Relaxed surfaces of ThBeAsN (R-3m)

Miller indices refer to the conventional cell with roughly a = 3.9 Å, c = 30.7 Å. A slab's termination, or an adsorbate's site, needn't be the most stable one. Unless it was free, the lattice is the bulk crystal's, which may come from another functional.

A (0001) slab (4 As, 4 Be, 4 N and 4 Th atoms), relaxed in r2SCAN+rVV10:
16
Lattice="3.8945 0 0 -1.9473 3.3727 0 0 0 34.424" pbc="T T F"
Be 0 0 7.893
As 0 2.248 8.087
Th 1.947 1.124 10.462
N 0 0 11.052
N 1.947 1.124 12.884
Th 0 0 13.475
As 0 2.248 15.731
Be 1.947 1.124 16.369
Be 0 2.248 18.055
As 1.947 1.124 18.693
Th 0 0 20.949
N 0 2.248 21.54
N 0 0 23.372
Th 0 2.248 23.962
As 1.947 1.124 26.337
Be 0 0 26.531

A (10-14) slab (8 As, 8 Be, 8 N and 8 Th atoms), relaxed in r2SCAN+rVV10:
32
Lattice="3.8945 0 0 0 11.1881 0 0 0 26.6387" pbc="T T F"
N 0 8.239 7.791
Be 0 2.711 8.361
As 1.947 3.786 8.533
Th 1.947 9.266 8.456
As 0 0.608 8.67
Th 0 6.215 8.713
Be 1.947 1.584 9.512
N 1.947 7.115 9.526
N 1.947 9.702 10.79
Be 1.947 4.097 10.9
Th 0 10.706 11.639
As 0 5.109 11.674
As 1.947 2.004 11.835
Th 1.947 7.565 11.838
Be 0 2.992 12.627
N 0 8.556 12.656
Be 0 5.484 14.011
N 0 11.109 13.983
Th 1.947 0.912 14.801
As 1.947 6.473 14.804
As 0 3.368 14.965
Th 0 8.959 14.999
Be 1.947 4.38 15.739
N 1.947 9.963 15.849
N 1.947 1.362 17.113
Be 1.947 6.893 17.127
Th 0 2.262 17.926
As 0 7.869 17.968
As 1.947 4.691 18.106
Th 1.947 10.399 18.182
Be 0 5.766 18.278
N 0 0.238 18.847

A (0001) slab (6 As, 6 Be, 6 N and 6 Th atoms), relaxed in r2SCAN+rVV10 with the first 10 atoms held:
24
Lattice="3.8945 0 0 -1.9473 3.3727 0 0 0 44.6686" pbc="T T F"
Be 1.947 1.124 16.369
Be 0 2.248 18.055
As 1.947 1.124 18.657
Th 0 0 20.856
N 0 2.248 21.433
N 0 0 23.235
Th 0 2.248 23.812
As 1.947 1.124 26.011
Be 0 0 26.614
Be 1.947 1.124 28.299
Be 0 0 7.893
As 0 2.248 8.086
Th 1.947 1.124 10.461
N 0 0 11.05
N 1.947 1.124 12.883
Th 0 0 13.473
As 0 2.248 15.725
As 0 0 28.944
Th 0 2.248 31.195
N 1.947 1.124 31.786
N 0 2.248 33.618
Th 1.947 1.124 34.208
As 0 0 36.582
Be 0 2.248 36.776
